Relaxed surfaces of Sr3BeO4 (R-3c)

Miller indices refer to the conventional cell with roughly a = 6.9 Å, c = 16.7 Å. A slab's termination, or an adsorbate's site, needn't be the most stable one. Unless it was free, the lattice is the bulk crystal's, which may come from another functional.

A (0001) slab (12 Be, 48 O and 36 Sr atoms), relaxed in r2SCAN:
96
Lattice="7.2558 0 0 0 12.5675 0 0 0 30.7221" pbc="T T F"
O 0.019 0.025 8.134
Sr 2.15 0.235 8.935
Sr 5.962 1.695 8.912
O 5.636 4.383 8.946
Be 7.225 4.378 8.931
O 0.803 5.724 8.902
O 4.385 8.879 8.937
Sr 6.545 10.584 8.904
Sr 2.907 4.113 9.045
Be 3.604 10.263 9.003
Sr 5.827 6.845 9.062
Sr 2.077 7.901 9.092
O 2.046 10.26 9.106
O 0.748 3.075 9.206
O 4.342 11.594 9.213
O 3.63 2.105 10.112
O 7.246 8.354 10.286
O 2.879 4.929 11.419
O 1.56 0 11.508
Be 7.25 0.001 11.492
O 6.467 1.356 11.509
Sr 1.48 2.518 11.522
Sr 5.166 3.706 11.472
Be 3.649 6.283 11.504
O 5.204 6.304 11.502
O 2.843 7.615 11.522
Sr 5.093 8.913 11.522
Sr 4.3 12.565 11.476
Sr 0.674 6.263 11.583
Sr 1.447 10.028 11.555
O 6.482 11.213 11.565
O 0.014 4.192 12.814
O 3.618 10.47 12.839
O 4.405 3.458 14.038
O 4.414 0.754 14.102
O 2.076 2.097 14.089
Be 3.635 2.099 14.076
Sr 6.586 2.087 14.078
Sr 2.15 4.635 14.096
Sr 5.766 5.808 14.086
O 0.777 7.022 14.078
Sr 2.956 8.387 14.086
O 5.69 8.37 14.089
Be 7.248 8.374 14.096
O 0.775 9.717 14.125
Sr 5.775 10.958 14.086
Sr 2.16 12.106 14.081
O 0 0 15.361
O 3.628 6.284 15.361
Sr 5.096 0.461 16.641
Sr 1.481 1.609 16.637
O 6.481 2.85 16.597
Be 0.007 4.194 16.626
O 1.566 4.197 16.633
Sr 4.3 4.18 16.636
O 6.478 5.546 16.644
Sr 1.49 6.76 16.636
Sr 5.106 7.932 16.626
Sr 0.67 10.481 16.644
Be 3.621 10.468 16.646
O 5.18 10.471 16.633
O 2.841 11.813 16.621
O 2.851 9.109 16.684
O 3.637 2.097 17.883
O 7.242 8.376 17.908
Sr 6.582 6.304 19.14
Sr 2.956 0.002 19.246
O 5.695 0 19.214
O 0.774 1.354 19.157
Sr 5.808 2.54 19.167
Sr 2.162 3.654 19.2
O 4.413 4.952 19.2
O 2.052 6.264 19.22
Be 3.606 6.285 19.218
Sr 5.776 10.049 19.2
O 0.789 11.211 19.213
Be 0.006 12.566 19.23
O 4.377 7.639 19.304
Sr 2.09 8.861 19.25
O 0.01 4.214 20.437
O 3.626 10.463 20.61
O 2.914 0.973 21.509
O 6.508 9.493 21.517
O 5.21 2.307 21.616
Sr 5.179 4.667 21.63
Be 3.652 2.305 21.719
Sr 1.429 5.722 21.66
Sr 4.349 8.454 21.677
Sr 0.711 1.983 21.819
O 2.871 3.689 21.785
O 6.453 6.843 21.821
Be 0.031 8.19 21.791
O 1.62 8.184 21.777
Sr 1.294 10.872 21.81
Sr 5.106 12.332 21.787
O 7.236 12.542 22.588

A (0001) slab (6 Be, 24 O and 18 Sr atoms), relaxed in r2SCAN with the first 16 atoms held:
48
Lattice="7.2558 0 0 -3.6279 6.2837 0 0 0 29.4453" pbc="T T F"
O 0 4.189 12.807
O 4.407 0.745 14.084
Sr -0.669 2.095 14.084
O 2.069 2.095 14.084
Be 3.628 2.095 14.084
O 4.407 3.444 14.084
Sr 2.149 4.657 14.084
Sr -1.479 5.816 14.084
O 0 0 15.361
Sr 5.107 0.468 16.638
Sr 1.479 1.627 16.638
O -0.779 2.839 16.638
Be 0 4.189 16.638
O 1.559 4.189 16.638
Sr 4.297 4.189 16.638
O -0.779 5.539 16.638
O 0 0 8.077
Sr 2.107 0.412 8.91
Sr 5.846 1.619 8.91
Sr 2.931 4.253 8.91
Be 0 4.189 9.02
O 0.818 2.866 9.105
O -1.555 4.142 9.105
O 0.736 5.559 9.105
O 3.628 2.095 10.205
Sr 1.48 2.572 11.467
Sr -2.141 3.716 11.467
Sr 0.661 6.28 11.467
Be 0 0 11.561
O 1.562 0.016 11.598
O 6.461 1.345 11.598
O 2.86 4.923 11.598
O 3.628 2.095 18.016
Sr 2.948 0.012 19.175
Sr 5.772 2.547 19.175
Sr 2.164 3.725 19.175
Be 0 0 19.31
O 0.76 1.361 19.331
O -2.829 4.945 19.331
O 2.069 6.262 19.331
O 0 4.189 20.618
O 2.839 0.729 21.705
Sr 0.747 2.146 21.741
O 5.205 2.094 21.705
O 2.84 3.461 21.705
Sr -2.143 4.564 21.741
Sr 1.396 5.858 21.741
Be 3.628 2.095 21.781

A (10-14) slab (8 Be, 32 O and 24 Sr atoms), relaxed in r2SCAN:
64
Lattice="7.2558 0 0 0 9.8123 0 0 0 27.8797" pbc="T T F"
Sr 1.27 3.206 7.944
Sr 5.986 8.112 7.944
O 6.406 2.139 8.438
O 0.85 7.046 8.438
O 3.411 3.574 8.993
O 3.845 8.48 8.993
Be 7.239 1.034 9.093
Sr 4.199 1.112 9.077
Be 0.017 5.94 9.093
Sr 3.057 6.018 9.077
O 1.533 1.187 9.154
O 5.723 6.093 9.154
O 0.719 4.718 9.735
O 6.537 9.624 9.735
Sr 5.666 3.805 10.199
Sr 1.589 8.711 10.199
Sr 2.11 2.838 11.065
Sr 5.146 7.744 11.065
O 4.404 1.75 11.521
O 2.852 6.656 11.521
O 2.083 0.641 12.333
Be 3.636 0.628 12.297
Sr 6.635 0.617 12.291
O 7.222 3.076 12.325
Sr 0.621 5.523 12.291
Be 3.62 5.535 12.297
O 5.173 5.547 12.333
O 0.033 7.982 12.325
O 2.835 4.394 13.006
O 4.42 9.3 13.006
Sr 5.098 3.338 13.583
Sr 2.158 8.245 13.583
Sr 1.47 2.341 14.297
Sr 5.786 7.247 14.297
O 6.463 1.285 14.874
O 0.793 6.191 14.874
O 1.545 0.132 15.546
O 5.711 5.038 15.546
Be 7.248 0.144 15.583
Sr 4.249 0.156 15.589
O 3.594 2.603 15.555
Be 0.008 5.051 15.583
Sr 3.007 5.062 15.589
O 3.661 7.509 15.555
O 0.776 3.929 16.359
O 6.48 8.835 16.359
Sr 5.738 2.841 16.815
Sr 1.518 7.747 16.815
Sr 2.039 1.874 17.68
Sr 5.217 6.78 17.68
O 4.347 0.961 18.145
O 2.909 5.867 18.145
O 5.161 4.492 18.726
O 2.095 9.398 18.726
Sr 0.571 4.567 18.803
Be 3.611 4.645 18.787
Sr 6.685 9.473 18.803
Be 3.645 9.552 18.787
O 7.039 2.105 18.887
O 0.217 7.011 18.887
O 2.778 3.539 19.442
O 4.478 8.446 19.442
Sr 4.898 2.473 19.935
Sr 2.358 7.379 19.935

A (01-15) slab (8 Be, 32 O and 24 Sr atoms), relaxed in r2SCAN with the first 25 atoms held:
64
Lattice="7.2558 0 0 3.6279 11.6519 0 0 0 26.7551" pbc="T T F"
Sr 5.107 2.378 11.324
Sr 2.959 7.683 11.578
O 5.697 7.683 11.578
Be 7.256 7.683 11.578
Sr 1.479 1.336 11.832
O 8.035 6.47 12.169
O 7.256 3.358 12.266
O 6.476 0.246 12.363
Sr 5.776 5.38 12.701
Be 3.628 10.685 12.955
O 5.187 10.685 12.955
Sr 7.925 10.685 12.955
Sr 2.149 4.338 13.209
O 10.104 9.472 13.546
O 3.628 6.36 13.643
O 4.407 3.248 13.74
Sr 5.107 8.382 14.078
O 2.069 2.035 14.332
Be 3.628 2.035 14.332
Sr 6.587 2.035 14.332
Sr 8.735 7.34 14.586
O 4.407 0.822 14.924
O 7.256 9.362 15.02
O 6.476 6.25 15.117
Sr 5.776 11.384 15.455
Sr 6.126 3.944 7.759
O 7.108 6.112 8.204
O 8.04 2.855 8.359
Sr 8.903 7.616 8.61
O 5.665 1.633 8.748
Be 7.243 1.604 8.82
Sr 2.919 1.67 8.882
Sr 5.178 6.961 9.285
O 3.624 8.927 9.434
O 0.805 0.483 9.521
O 2.938 5.913 9.669
O 5.232 4.584 10.011
Sr 9.518 11.01 9.962
Be 3.679 4.621 10.101
Sr 8.029 4.635 10.211
Sr 5.654 10.053 10.521
O 3.635 0.292 10.745
O 2.901 3.398 10.651
O 7.961 8.772 10.66
O 1.586 5.043 15.622
Be 7.287 5.022 15.671
Sr 4.428 5.037 15.81
Sr 9.302 10.413 16.099
O 6.546 3.75 16.158
O 7.261 0.717 16.339
O 4.341 9.338 16.403
Sr 1.522 2.691 16.778
O 9.283 7.966 16.939
Be 3.584 8.096 16.964
Sr 6.539 8.174 17.217
Sr 4.951 1.881 17.434
O 4.399 6.897 17.468
O 2.762 0.669 17.708
O 3.444 3.806 17.666
Sr 2.454 5.851 18.132
O 8.823 11.301 18.339
Sr 4.295 11.032 18.375
Be 7.264 11.151 18.404
O 6.393 9.933 18.731
